Relaxed structures from a DFT study of an adlayer of HCOO on Ni(111)

They can include metastable forms and reference structures, such as a clean host or a free molecule. Learned potentials proposed many of the starting structures, and made any amorphous part.

A slab (C4H4Ni64O8, net moment 40.9 μB), relaxed in rev-vdW-DF2 with the first 32 atoms held:
80
Lattice="9.8909 0 0 -4.9455 8.5658 0 0 0 22.5" pbc="T T F"
Ni 0 0 6
Ni 2.473 0 6
Ni 4.946 0 6
Ni 7.418 0 6
Ni -1.236 2.141 6
Ni 1.236 2.141 6
Ni 3.709 2.141 6
Ni 6.182 2.141 6
Ni -2.473 4.283 6
Ni 0 4.283 6
Ni 2.473 4.283 6
Ni 4.946 4.283 6
Ni -3.709 6.424 6
Ni -1.236 6.424 6
Ni 1.236 6.424 6
Ni 3.709 6.424 6
Ni 0 1.428 8.019
Ni 2.473 1.428 8.019
Ni 4.946 1.428 8.019
Ni 7.418 1.428 8.019
Ni -1.236 3.569 8.019
Ni 1.236 3.569 8.019
Ni 3.709 3.569 8.019
Ni 6.182 3.569 8.019
Ni -2.473 5.71 8.019
Ni 0 5.71 8.019
Ni 2.473 5.71 8.019
Ni 4.946 5.71 8.019
Ni -3.709 7.852 8.019
Ni -1.236 7.852 8.019
Ni 1.236 7.852 8.019
Ni 3.709 7.852 8.019
Ni 1.26 0.703 10.025
Ni 3.714 0.703 10.027
Ni 8.653 0.716 10.039
Ni -0.008 2.847 10.017
Ni 2.48 2.866 10.02
Ni 4.967 2.854 10.044
Ni -1.235 5.007 10.021
Ni 1.257 5.002 10.038
Ni 6.178 4.987 10.011
Ni -2.452 7.142 10.04
Ni 4.942 7.132 9.991
Ni 6.199 0.714 10.074
Ni 7.422 2.833 10.062
Ni 3.713 4.976 10.058
Ni 0.008 7.116 10.069
Ni 2.46 7.148 10.058
Ni 1.243 2.137 11.967
Ni 3.705 2.133 11.964
Ni -2.464 4.288 11.962
Ni -0.006 4.279 11.95
Ni 3.732 6.431 11.97
Ni 6.171 6.435 11.953
Ni -4.918 8.55 11.959
Ni 0.004 8.563 11.983
Ni 2.472 0.021 12.127
Ni 6.156 2.14 12.134
Ni -1.199 2.164 12.105
Ni 2.471 4.251 12.105
Ni 4.965 4.319 12.102
Ni -1.26 6.407 12.125
Ni 1.242 6.418 12.122
Ni 2.515 8.564 12.127
O 7.858 0.018 14.041
O -1.047 2.062 14.041
O 2.261 4.2 14.036
O 5.182 4.38 14.039
O 5.885 2.227 14.076
O 1.294 6.25 14.052
O -1.561 6.409 14.054
O -2.436 8.503 14.074
C 8.387 1.021 14.601
C 5.528 3.312 14.622
C 1.753 5.213 14.605
C -2.018 7.441 14.625
H 8.47 0.981 15.704
H 5.517 3.329 15.728
H 1.707 5.183 15.71
H -2.061 7.413 15.73

A slab (C5H5Ni64O10, net moment 41.2 μB), relaxed in rev-vdW-DF2 with the first 32 atoms held:
84
Lattice="9.8909 0 0 -4.9455 8.5658 0 0 0 22.5" pbc="T T F"
Ni 0 0 6
Ni 2.473 0 6
Ni 4.946 0 6
Ni 7.418 0 6
Ni -1.236 2.141 6
Ni 1.236 2.141 6
Ni 3.709 2.141 6
Ni 6.182 2.141 6
Ni -2.473 4.283 6
Ni 0 4.283 6
Ni 2.473 4.283 6
Ni 4.946 4.283 6
Ni -3.709 6.424 6
Ni -1.236 6.424 6
Ni 1.236 6.424 6
Ni 3.709 6.424 6
Ni 0 1.428 8.019
Ni 2.473 1.428 8.019
Ni 4.946 1.428 8.019
Ni 7.418 1.428 8.019
Ni -1.236 3.569 8.019
Ni 1.236 3.569 8.019
Ni 3.709 3.569 8.019
Ni 6.182 3.569 8.019
Ni -2.473 5.71 8.019
Ni 0 5.71 8.019
Ni 2.473 5.71 8.019
Ni 4.946 5.71 8.019
Ni -3.709 7.852 8.019
Ni -1.236 7.852 8.019
Ni 1.236 7.852 8.019
Ni 3.709 7.852 8.019
Ni 6.176 0.7 9.996
Ni 8.676 0.719 10.023
Ni 2.485 2.83 10.018
Ni 4.945 2.841 9.992
Ni 7.447 2.863 10.031
Ni 1.218 5.002 10.028
Ni 3.711 4.995 9.974
Ni 6.21 4.998 10.02
Ni 2.463 7.126 10.006
Ni 4.964 7.14 10.035
Ni 1.243 0.688 10.056
Ni 3.708 0.7 10.085
Ni -0.002 2.864 10.053
Ni -1.227 5.001 10.114
Ni -2.467 7.128 10.093
Ni -0.003 7.142 10.111
Ni 6.204 2.141 11.916
Ni 2.494 4.275 11.934
Ni 4.921 4.273 11.913
Ni 2.482 8.554 11.927
Ni 1.254 2.139 11.97
Ni 3.7 6.401 11.954
Ni 2.466 0.018 12.11
Ni 5.007 0.041 12.123
Ni 8.659 2.124 12.091
Ni 3.719 2.19 12.097
Ni 0.045 4.265 12.122
Ni 7.402 4.255 12.096
Ni -1.228 6.438 12.139
Ni 1.288 6.421 12.101
Ni 6.138 6.383 12.086
Ni 4.925 8.543 12.087
O 5.378 0.537 14.01
O 8.549 1.934 14.013
O 4.106 2.416 14.005
O 6.951 4.084 13.985
O 0.425 4.245 14.033
O 5.719 5.982 13.974
O 1.558 6.212 14.017
O -2.464 8.541 14.047
O 4.596 8.469 13.996
O -1.321 6.587 14.082
C 6.231 4.965 14.529
C 8.996 0.891 14.566
C 4.852 1.554 14.554
C 1.034 5.207 14.583
C -1.902 7.57 14.625
H 5.073 1.704 15.629
H 6.019 4.835 15.609
H 8.898 0.833 15.666
H 1.133 5.158 15.684
H -1.919 7.58 15.733

A slab (C5H5Ni64O10, net moment 41.3 μB), relaxed in rev-vdW-DF2 with the first 32 atoms held:
84
Lattice="9.8909 0 0 -4.9455 8.5658 0 0 0 22.5" pbc="T T F"
Ni 0 0 6
Ni 2.473 0 6
Ni 4.946 0 6
Ni 7.418 0 6
Ni -1.236 2.141 6
Ni 1.236 2.141 6
Ni 3.709 2.141 6
Ni 6.182 2.141 6
Ni -2.473 4.283 6
Ni 0 4.283 6
Ni 2.473 4.283 6
Ni 4.946 4.283 6
Ni -3.709 6.424 6
Ni -1.236 6.424 6
Ni 1.236 6.424 6
Ni 3.709 6.424 6
Ni 0 1.428 8.019
Ni 2.473 1.428 8.019
Ni 4.946 1.428 8.019
Ni 7.418 1.428 8.019
Ni -1.236 3.569 8.019
Ni 1.236 3.569 8.019
Ni 3.709 3.569 8.019
Ni 6.182 3.569 8.019
Ni -2.473 5.71 8.019
Ni 0 5.71 8.019
Ni 2.473 5.71 8.019
Ni 4.946 5.71 8.019
Ni -3.709 7.852 8.019
Ni -1.236 7.852 8.019
Ni 1.236 7.852 8.019
Ni 3.709 7.852 8.019
Ni 1.242 0.69 10.046
Ni 6.192 0.686 10.029
Ni 8.667 0.726 10.014
Ni 2.488 2.829 10.013
Ni 4.95 2.831 9.99
Ni 7.447 2.867 10.037
Ni 1.219 5.003 10.028
Ni 3.711 4.992 9.973
Ni 6.211 4.996 10.02
Ni 2.463 7.127 10.013
Ni 4.963 7.129 10.015
Ni 3.712 0.697 10.088
Ni 0 2.87 10.05
Ni -1.229 5.005 10.119
Ni -2.468 7.128 10.092
Ni -0.003 7.143 10.115
Ni 6.208 2.145 11.922
Ni 2.49 4.267 11.933
Ni 4.925 4.26 11.909
Ni 3.707 6.36 11.942
Ni 1.255 2.145 11.967
Ni 2.51 8.557 11.987
Ni 4.941 8.557 12.006
Ni 2.448 0.022 12.11
Ni 5.008 0.046 12.137
Ni -1.215 2.157 12.096
Ni 3.717 2.185 12.096
Ni 0.043 4.277 12.12
Ni 7.397 4.265 12.108
Ni 1.281 6.418 12.095
Ni 6.134 6.388 12.084
Ni -1.237 6.453 12.148
O 3.778 8.274 13.678
O 5.334 0.536 14.039
O 4.052 2.409 14.014
O 6.917 4.104 13.999
O 0.382 4.263 14.033
O 5.709 6.022 13.99
O 1.533 6.218 14.014
O 8.663 1.927 14.061
O -1.349 6.635 14.094
O -2.584 8.534 14.051
C 8.674 0.742 14.451
C 6.202 4.992 14.542
C 4.792 1.549 14.575
C 0.997 5.222 14.582
C -1.981 7.586 14.632
H 8.637 0.535 15.536
H 5.977 4.855 15.618
H 4.99 1.698 15.655
H 1.088 5.178 15.684
H -2.012 7.592 15.74

A slab (C5H5Ni64O10, net moment 41.2 μB), relaxed in rev-vdW-DF2 with the first 32 atoms held:
84
Lattice="9.8909 0 0 -4.9455 8.5658 0 0 0 22.5" pbc="T T F"
Ni 0 0 6
Ni 2.473 0 6
Ni 4.946 0 6
Ni 7.418 0 6
Ni -1.236 2.141 6
Ni 1.236 2.141 6
Ni 3.709 2.141 6
Ni 6.182 2.141 6
Ni -2.473 4.283 6
Ni 0 4.283 6
Ni 2.473 4.283 6
Ni 4.946 4.283 6
Ni -3.709 6.424 6
Ni -1.236 6.424 6
Ni 1.236 6.424 6
Ni 3.709 6.424 6
Ni 0 1.428 8.019
Ni 2.473 1.428 8.019
Ni 4.946 1.428 8.019
Ni 7.418 1.428 8.019
Ni -1.236 3.569 8.019
Ni 1.236 3.569 8.019
Ni 3.709 3.569 8.019
Ni 6.182 3.569 8.019
Ni -2.473 5.71 8.019
Ni 0 5.71 8.019
Ni 2.473 5.71 8.019
Ni 4.946 5.71 8.019
Ni -3.709 7.852 8.019
Ni -1.236 7.852 8.019
Ni 1.236 7.852 8.019
Ni 3.709 7.852 8.019
Ni 6.176 0.7 9.996
Ni 8.676 0.719 10.023
Ni 2.485 2.83 10.018
Ni 4.945 2.84 9.992
Ni 7.446 2.862 10.032
Ni 1.218 5.002 10.028
Ni 3.711 4.995 9.974
Ni 6.21 4.998 10.02
Ni 2.463 7.126 10.006
Ni 4.964 7.14 10.036
Ni 1.243 0.688 10.056
Ni 3.708 0.699 10.085
Ni -0.002 2.864 10.053
Ni -1.227 5 10.114
Ni -2.467 7.128 10.093
Ni -0.003 7.142 10.111
Ni 6.204 2.14 11.917
Ni 2.494 4.274 11.934
Ni 4.921 4.272 11.912
Ni 2.482 8.554 11.927
Ni 1.254 2.138 11.97
Ni 3.7 6.4 11.954
Ni 2.465 0.017 12.11
Ni 5.006 0.04 12.124
Ni 8.659 2.123 12.091
Ni 3.718 2.189 12.097
Ni 0.045 4.264 12.122
Ni 7.402 4.254 12.095
Ni -1.228 6.437 12.139
Ni 1.287 6.42 12.101
Ni 6.138 6.382 12.086
Ni 4.925 8.542 12.087
O 5.378 0.537 14.011
O 8.548 1.932 14.013
O 4.102 2.416 14.006
O 6.944 4.078 13.983
O 0.429 4.242 14.032
O 5.716 5.979 13.975
O 1.56 6.211 14.017
O -2.466 8.538 14.047
O 4.592 8.466 13.996
O -1.323 6.584 14.082
C 6.221 4.957 14.527
C 8.992 0.887 14.565
C 4.848 1.552 14.556
C 1.04 5.203 14.582
C -1.906 7.565 14.625
H 5.065 1.699 15.631
H 6 4.821 15.604
H 8.889 0.828 15.665
H 1.146 5.151 15.682
H -1.926 7.574 15.733

A slab (C5H5Ni64O10, net moment 41.2 μB), relaxed in rev-vdW-DF2 with the first 32 atoms held:
84
Lattice="9.8909 0 0 -4.9455 8.5658 0 0 0 22.5" pbc="T T F"
Ni 0 0 6
Ni 2.473 0 6
Ni 4.946 0 6
Ni 7.418 0 6
Ni -1.236 2.141 6
Ni 1.236 2.141 6
Ni 3.709 2.141 6
Ni 6.182 2.141 6
Ni -2.473 4.283 6
Ni 0 4.283 6
Ni 2.473 4.283 6
Ni 4.946 4.283 6
Ni -3.709 6.424 6
Ni -1.236 6.424 6
Ni 1.236 6.424 6
Ni 3.709 6.424 6
Ni 0 1.428 8.019
Ni 2.473 1.428 8.019
Ni 4.946 1.428 8.019
Ni 7.418 1.428 8.019
Ni -1.236 3.569 8.019
Ni 1.236 3.569 8.019
Ni 3.709 3.569 8.019
Ni 6.182 3.569 8.019
Ni -2.473 5.71 8.019
Ni 0 5.71 8.019
Ni 2.473 5.71 8.019
Ni 4.946 5.71 8.019
Ni -3.709 7.852 8.019
Ni -1.236 7.852 8.019
Ni 1.236 7.852 8.019
Ni 3.709 7.852 8.019
Ni 6.171 0.706 9.995
Ni 8.675 0.717 10.022
Ni 2.487 2.83 10.02
Ni 4.944 2.863 10.022
Ni 7.452 2.857 10.037
Ni 1.22 5 10.028
Ni 3.712 4.993 9.979
Ni 6.214 4.988 10.016
Ni 2.459 7.125 10.003
Ni 4.959 7.139 10.014
Ni 1.243 0.688 10.054
Ni 3.71 0.706 10.087
Ni -0.001 2.86 10.057
Ni -1.222 4.998 10.111
Ni -2.463 7.131 10.077
Ni -0.004 7.143 10.11
Ni 6.208 2.138 11.921
Ni 2.49 4.272 11.93
Ni 3.678 6.423 11.937
Ni 2.473 8.556 11.923
Ni 1.26 2.131 11.973
Ni 4.936 4.303 11.973
Ni 6.173 6.389 12.014
Ni 2.464 0.014 12.111
Ni 5.001 0.037 12.124
Ni 8.669 2.098 12.108
Ni 3.728 2.192 12.108
Ni 7.436 4.233 12.104
Ni 0.05 4.254 12.12
Ni -1.235 6.433 12.135
Ni 1.276 6.418 12.104
Ni 4.933 8.526 12.075
O 5.32 5.477 13.714
O 5.332 0.469 14.028
O 8.563 1.836 14.03
O 4.102 2.377 14.025
O 7.086 4.117 14.048
O 0.415 4.226 14.032
O 1.53 6.204 14.022
O 4.598 8.362 13.988
O -1.397 6.547 14.076
O -2.514 8.515 14.055
C 6.111 4.779 14.456
C 8.997 0.779 14.568
C 4.816 1.487 14.576
C 1.016 5.192 14.584
C -1.969 7.53 14.627
H 5.886 4.782 15.539
H 8.883 0.702 15.667
H 5.014 1.615 15.658
H 1.116 5.141 15.685
H -1.994 7.527 15.735

A slab (C6H6Ni64O12, net moment 41.6 μB), relaxed in rev-vdW-DF2 with the first 32 atoms held:
88
Lattice="9.8909 0 0 -4.9455 8.5658 0 0 0 22.5" pbc="T T F"
Ni 0 0 6
Ni 2.473 0 6
Ni 4.946 0 6
Ni 7.418 0 6
Ni -1.236 2.141 6
Ni 1.236 2.141 6
Ni 3.709 2.141 6
Ni 6.182 2.141 6
Ni -2.473 4.283 6
Ni 0 4.283 6
Ni 2.473 4.283 6
Ni 4.946 4.283 6
Ni -3.709 6.424 6
Ni -1.236 6.424 6
Ni 1.236 6.424 6
Ni 3.709 6.424 6
Ni 0 1.428 8.019
Ni 2.473 1.428 8.019
Ni 4.946 1.428 8.019
Ni 7.418 1.428 8.019
Ni -1.236 3.569 8.019
Ni 1.236 3.569 8.019
Ni 3.709 3.569 8.019
Ni 6.182 3.569 8.019
Ni -2.473 5.71 8.019
Ni 0 5.71 8.019
Ni 2.473 5.71 8.019
Ni 4.946 5.71 8.019
Ni -3.709 7.852 8.019
Ni -1.236 7.852 8.019
Ni 1.236 7.852 8.019
Ni 3.709 7.852 8.019
Ni 1.237 0.684 10.022
Ni 3.71 0.689 10.013
Ni 6.184 0.704 10.049
Ni 8.655 0.69 10.016
Ni 0.005 2.869 9.985
Ni 2.477 2.868 9.984
Ni 4.954 2.862 9.981
Ni 7.422 2.863 9.989
Ni 6.194 5.017 10.029
Ni -1.22 4.998 10.09
Ni 1.246 5.007 10.08
Ni 3.71 5.002 10.076
Ni -2.461 7.13 10.087
Ni 0.01 7.141 10.086
Ni 2.477 7.131 10.092
Ni 4.947 7.139 10.082
Ni -1.223 2.146 11.907
Ni 1.241 2.126 11.902
Ni 3.703 2.145 11.899
Ni 6.19 2.129 11.971
Ni -2.431 4.269 12.04
Ni 4.941 4.264 12.004
Ni -0.017 0.042 12.092
Ni 2.46 0.028 12.075
Ni 4.927 0.046 12.091
Ni 7.408 0.022 12.074
Ni 0.017 4.216 12.105
Ni 2.502 4.226 12.097
Ni -3.699 6.437 12.087
Ni -1.226 6.404 12.114
Ni 1.245 6.418 12.111
Ni 3.712 6.4 12.118
O 6.184 3.539 13.41
O 2.488 0.431 13.974
O 7.449 0.445 13.96
O -0.186 0.533 13.988
O 4.743 0.592 13.984
O 0.211 3.659 13.987
O 2.477 3.687 13.993
O -1.115 6.336 14.037
O 3.853 6.28 14.047
O 1.144 6.424 14.038
O 6.11 6.368 14.012
C 3.601 0.614 14.534
C 8.562 0.613 14.529
C 1.343 3.531 14.538
C 4.993 6.319 14.592
C 0.016 6.369 14.6
C 6.114 3.352 14.757
H 5.056 3.325 15.093
O 7.075 3.243 15.472
H 3.583 0.818 15.623
H 8.534 0.859 15.606
H 1.339 3.251 15.609
H 0.014 6.345 15.707
H 5.012 6.299 15.7

A slab (C6H6Ni64O12, net moment 41.6 μB), relaxed in rev-vdW-DF2 with the first 32 atoms held:
88
Lattice="9.8909 0 0 -4.9455 8.5658 0 0 0 22.5" pbc="T T F"
Ni 0 0 6
Ni 2.473 0 6
Ni 4.946 0 6
Ni 7.418 0 6
Ni -1.236 2.141 6
Ni 1.236 2.141 6
Ni 3.709 2.141 6
Ni 6.182 2.141 6
Ni -2.473 4.283 6
Ni 0 4.283 6
Ni 2.473 4.283 6
Ni 4.946 4.283 6
Ni -3.709 6.424 6
Ni -1.236 6.424 6
Ni 1.236 6.424 6
Ni 3.709 6.424 6
Ni 0 1.428 8.019
Ni 2.473 1.428 8.019
Ni 4.946 1.428 8.019
Ni 7.418 1.428 8.019
Ni -1.236 3.569 8.019
Ni 1.236 3.569 8.019
Ni 3.709 3.569 8.019
Ni 6.182 3.569 8.019
Ni -2.473 5.71 8.019
Ni 0 5.71 8.019
Ni 2.473 5.71 8.019
Ni 4.946 5.71 8.019
Ni -3.709 7.852 8.019
Ni -1.236 7.852 8.019
Ni 1.236 7.852 8.019
Ni 3.709 7.852 8.019
Ni 1.238 0.688 10.018
Ni 3.709 0.691 10.012
Ni 6.183 0.688 10.018
Ni 8.655 0.691 10.011
Ni 0.006 2.873 9.982
Ni 2.478 2.872 9.983
Ni 4.951 2.873 9.982
Ni 7.423 2.872 9.983
Ni -1.226 5.003 10.088
Ni 1.247 5.01 10.075
Ni 3.72 5.003 10.088
Ni 6.192 5.01 10.075
Ni -2.466 7.13 10.091
Ni 0.006 7.138 10.083
Ni 2.479 7.13 10.091
Ni 4.952 7.138 10.083
Ni 1.243 2.134 11.9
Ni 6.188 2.134 11.9
Ni -1.233 2.151 11.898
Ni 3.713 2.151 11.898
Ni 2.461 0.035 12.073
Ni 7.406 0.035 12.073
Ni -0.014 0.05 12.081
Ni 4.932 0.05 12.081
Ni 0.02 4.226 12.091
Ni 2.495 4.238 12.083
Ni 4.965 4.226 12.091
Ni 7.441 4.238 12.083
Ni -3.703 6.428 12.107
Ni -1.233 6.412 12.11
Ni 1.243 6.428 12.107
Ni 3.713 6.412 12.11
O 2.509 0.526 13.958
O 7.454 0.526 13.958
O -0.178 0.603 13.967
O 4.768 0.603 13.967
O 0.182 3.698 13.981
O 2.442 3.75 13.968
O 5.128 3.699 13.981
O 7.387 3.75 13.969
O -1.123 6.398 14.035
O 3.822 6.399 14.035
O 1.137 6.461 14.033
O 6.082 6.461 14.034
C 3.629 0.697 14.511
C 8.574 0.697 14.511
C 1.32 3.595 14.524
C 6.266 3.596 14.524
C 0.007 6.429 14.594
C 4.953 6.43 14.594
H 3.616 0.957 15.588
H 8.561 0.957 15.588
H 1.332 3.342 15.602
H 6.277 3.343 15.602
H 0.008 6.43 15.702
H 4.953 6.43 15.702

A slab (C6H6Ni64O12, net moment 41.5 μB), relaxed in rev-vdW-DF2 with the first 32 atoms held:
88
Lattice="9.8909 0 0 -4.9455 8.5658 0 0 0 22.5" pbc="T T F"
Ni 0 0 6
Ni 2.473 0 6
Ni 4.946 0 6
Ni 7.418 0 6
Ni -1.236 2.141 6
Ni 1.236 2.141 6
Ni 3.709 2.141 6
Ni 6.182 2.141 6
Ni -2.473 4.283 6
Ni 0 4.283 6
Ni 2.473 4.283 6
Ni 4.946 4.283 6
Ni -3.709 6.424 6
Ni -1.236 6.424 6
Ni 1.236 6.424 6
Ni 3.709 6.424 6
Ni 0 1.428 8.019
Ni 2.473 1.428 8.019
Ni 4.946 1.428 8.019
Ni 7.418 1.428 8.019
Ni -1.236 3.569 8.019
Ni 1.236 3.569 8.019
Ni 3.709 3.569 8.019
Ni 6.182 3.569 8.019
Ni -2.473 5.71 8.019
Ni 0 5.71 8.019
Ni 2.473 5.71 8.019
Ni 4.946 5.71 8.019
Ni -3.709 7.852 8.019
Ni -1.236 7.852 8.019
Ni 1.236 7.852 8.019
Ni 3.709 7.852 8.019
Ni 1.25 0.7 9.992
Ni 3.711 0.699 10.013
Ni 6.174 0.702 10.015
Ni 8.653 0.705 9.987
Ni -0.016 2.862 10.021
Ni 2.479 2.875 9.987
Ni 4.974 2.867 10.021
Ni 7.428 2.873 10.021
Ni 4.948 7.11 10.024
Ni -1.229 5.006 10.088
Ni 1.238 5.004 10.076
Ni 3.714 4.992 10.091
Ni 6.193 5.008 10.079
Ni -2.466 7.135 10.088
Ni 0.002 7.143 10.084
Ni 2.47 7.121 10.06
Ni 0.018 0.001 11.921
Ni 1.242 2.121 11.914
Ni 3.711 2.162 11.907
Ni -1.185 2.105 12.007
Ni 6.183 2.132 11.987
Ni 2.476 8.53 11.981
Ni 2.454 0.048 12.075
Ni 4.917 0.049 12.087
Ni 0.009 4.227 12.088
Ni 2.486 4.245 12.096
Ni 4.954 4.249 12.107
Ni -2.461 4.274 12.088
Ni -1.237 6.429 12.107
Ni 1.234 6.429 12.108
Ni 3.709 6.427 12.085
Ni -3.713 6.451 12.107
O 7.564 1.329 13.412
O 2.472 0.603 13.956
O 4.736 0.633 13.997
O 0.142 3.765 13.978
O 2.402 3.772 13.983
O 5.082 3.935 14.023
O 7.338 4.078 14.01
O -1.136 6.466 14.031
O 1.125 6.521 14.038
O -3.862 6.704 14.03
O 3.773 6.785 13.979
C 3.588 0.758 14.525
C 1.271 3.634 14.531
C 6.222 3.964 14.577
C -0.01 6.49 14.595
C 4.893 6.832 14.565
C 7.814 1.073 14.721
O 8.914 1.097 15.216
H 6.874 0.839 15.258
H 3.562 1.036 15.597
H 1.264 3.368 15.605
H 6.233 3.87 15.681
H -0.013 6.488 15.703
H 4.871 7.007 15.656

A slab (C7H7Ni64O14, net moment 42.2 μB), relaxed in rev-vdW-DF2 with the first 32 atoms held:
92
Lattice="9.8909 0 0 -4.9455 8.5658 0 0 0 22.5" pbc="T T F"
Ni 0 0 6
Ni 2.473 0 6
Ni 4.946 0 6
Ni 7.418 0 6
Ni -1.236 2.141 6
Ni 1.236 2.141 6
Ni 3.709 2.141 6
Ni 6.182 2.141 6
Ni -2.473 4.283 6
Ni 0 4.283 6
Ni 2.473 4.283 6
Ni 4.946 4.283 6
Ni -3.709 6.424 6
Ni -1.236 6.424 6
Ni 1.236 6.424 6
Ni 3.709 6.424 6
Ni 0 1.428 8.019
Ni 2.473 1.428 8.019
Ni 4.946 1.428 8.019
Ni 7.418 1.428 8.019
Ni -1.236 3.569 8.019
Ni 1.236 3.569 8.019
Ni 3.709 3.569 8.019
Ni 6.182 3.569 8.019
Ni -2.473 5.71 8.019
Ni 0 5.71 8.019
Ni 2.473 5.71 8.019
Ni 4.946 5.71 8.019
Ni -3.709 7.852 8.019
Ni -1.236 7.852 8.019
Ni 1.236 7.852 8.019
Ni 3.709 7.852 8.019
Ni 1.238 0.696 10.04
Ni 3.744 0.701 10.025
Ni 6.203 0.719 10.038
Ni 8.658 0.723 10.017
Ni 2.454 2.833 10.03
Ni 4.944 2.882 10.025
Ni 3.701 5.002 10.038
Ni 6.202 5.02 10.05
Ni 0.017 7.116 10.049
Ni 2.472 7.129 10.015
Ni 4.957 7.13 10.016
Ni -0.02 2.85 10.056
Ni 7.399 2.866 10.055
Ni -1.228 4.995 10.072
Ni 1.244 4.964 10.051
Ni -2.446 7.153 10.053
Ni 0.001 0.007 12.002
Ni 1.171 2.099 12.041
Ni 3.718 2.137 11.962
Ni 4.96 4.349 12.014
Ni 1.271 6.35 12.023
Ni 3.719 6.399 12.012
Ni -3.659 6.495 12.046
Ni 0.079 8.525 12.029
Ni 2.47 8.563 12.004
Ni 2.542 0.062 12.055
Ni 8.582 2.143 12.052
Ni 6.107 2.162 12.06
Ni 2.507 4.196 12.07
Ni 0.01 4.258 12.079
Ni 7.41 4.293 12.071
Ni -1.214 6.439 12.08
O 3.752 7.79 13.415
O 2.907 0.672 13.946
O 4.829 4.751 13.892
O 1.482 6.135 13.91
O 0.555 8.483 13.921
O 0.951 1.764 13.955
O 8.269 2.082 13.967
O 5.494 2.156 13.976
O 2.847 3.713 13.987
O 7.394 4.155 13.998
O 0.164 4.316 14.008
O -1.339 6.558 14.009
O -3.569 6.867 13.953
C 5.469 1.016 14.523
C 1.948 1.262 14.525
C 7.84 3.12 14.55
C 3.872 4.239 14.518
C 0.837 5.246 14.527
C -2.465 6.709 14.549
C 3.868 7.875 14.78
H 9.128 0.327 15.068
O 3.636 6.975 15.545
H 5.432 0.983 15.63
H 1.986 1.325 15.631
H 3.925 4.252 15.621
H 0.887 5.28 15.631
H 7.84 3.103 15.657
H -2.494 6.729 15.655

A slab (C7H7Ni64O14, net moment 42.2 μB), relaxed in rev-vdW-DF2 with the first 32 atoms held:
92
Lattice="9.8909 0 0 -4.9455 8.5658 0 0 0 22.5" pbc="T T F"
Ni 0 0 6
Ni 2.473 0 6
Ni 4.946 0 6
Ni 7.418 0 6
Ni -1.236 2.141 6
Ni 1.236 2.141 6
Ni 3.709 2.141 6
Ni 6.182 2.141 6
Ni -2.473 4.283 6
Ni 0 4.283 6
Ni 2.473 4.283 6
Ni 4.946 4.283 6
Ni -3.709 6.424 6
Ni -1.236 6.424 6
Ni 1.236 6.424 6
Ni 3.709 6.424 6
Ni 0 1.428 8.019
Ni 2.473 1.428 8.019
Ni 4.946 1.428 8.019
Ni 7.418 1.428 8.019
Ni -1.236 3.569 8.019
Ni 1.236 3.569 8.019
Ni 3.709 3.569 8.019
Ni 6.182 3.569 8.019
Ni -2.473 5.71 8.019
Ni 0 5.71 8.019
Ni 2.473 5.71 8.019
Ni 4.946 5.71 8.019
Ni -3.709 7.852 8.019
Ni -1.236 7.852 8.019
Ni 1.236 7.852 8.019
Ni 3.709 7.852 8.019
Ni 1.233 0.731 10.01
Ni 3.741 0.716 10.011
Ni -0.012 2.856 10.037
Ni 2.491 2.854 10.009
Ni -1.22 4.974 10.013
Ni 1.237 4.987 10.038
Ni 6.17 5.004 10.047
Ni -2.466 7.124 9.995
Ni 0.01 7.134 10.031
Ni 6.187 0.703 10.089
Ni 8.661 0.701 10.061
Ni 7.397 2.833 10.052
Ni 4.955 2.868 10.061
Ni 3.707 5.003 10.058
Ni 2.483 7.14 10.064
Ni 4.947 7.141 10.057
Ni 2.5 0.004 11.897
Ni 1.248 2.127 11.99
Ni 3.702 2.103 12.02
Ni 8.632 2.124 12.042
Ni 2.518 4.283 12.01
Ni 7.388 4.264 11.974
Ni -1.242 6.407 11.979
Ni 1.261 6.415 12.025
Ni 0.066 0.028 12.078
Ni 7.442 0 12.102
Ni 6.136 2.126 12.117
Ni -0.02 4.28 12.115
Ni 4.956 4.309 12.088
Ni 3.733 6.442 12.08
Ni -3.671 6.462 12.066
Ni -0.022 8.495 12.093
O 1.385 3.521 13.415
O -1.457 4.86 13.469
O 3.594 1.961 13.929
O 1.117 6.288 13.926
O 7.593 0.125 14.029
O 0.686 0.248 13.961
O 5.841 2.073 14.047
O 8.611 2.135 13.972
O 4.928 4.471 14.021
O 3.786 6.403 14.003
O -3.254 6.799 13.979
O -0.288 8.044 14
C 0.415 7.131 14.539
C -3.615 7.881 14.523
C 8.097 1.142 14.569
C 4.69 2.007 14.558
C 4.34 5.437 14.586
C 1.405 3.416 14.785
C -1.789 4.659 14.777
H 7.085 4.239 14.879
H 0.597 2.751 15.13
O 2.204 3.978 15.484
H 0.39 7.058 15.639
H -3.341 8.026 15.585
H 8.102 1.174 15.675
H 4.626 1.991 15.661
O -1.049 4.924 15.694
H 4.34 5.447 15.69
